Relaxed structures from a DFT study of the gas-phase abstraction HfI4 + CH3 → HfI3 + CH3I

They can include metastable forms and fragments. Learned potentials proposed many of the starting structures.

A free molecule (1 Hf and 3 I atoms, doublet), relaxed in ωB97X-D3(BJ):
4
pbc="F F F"
Hf 0 -0.004 0.003
I 0.842 1.126 2.248
I -2.522 0.286 -0.76
I 1.68 -1.407 -1.491

The reactants' complex (1 C, 3 H, 1 Hf and 4 I atoms, doublet), relaxed in ωB97X-D3(BJ):
9
pbc="F F F"
Hf 0.647 -0.836 -0.636
I -1.229 -2.348 0.492
I -0.185 0.792 -2.568
I 2.494 0.143 1.008
I 2.038 -2.621 -2
C -0.885 1.145 0.871
H -1.849 0.979 0.384
H -0.726 0.72 1.865
H -0.304 2.025 0.585
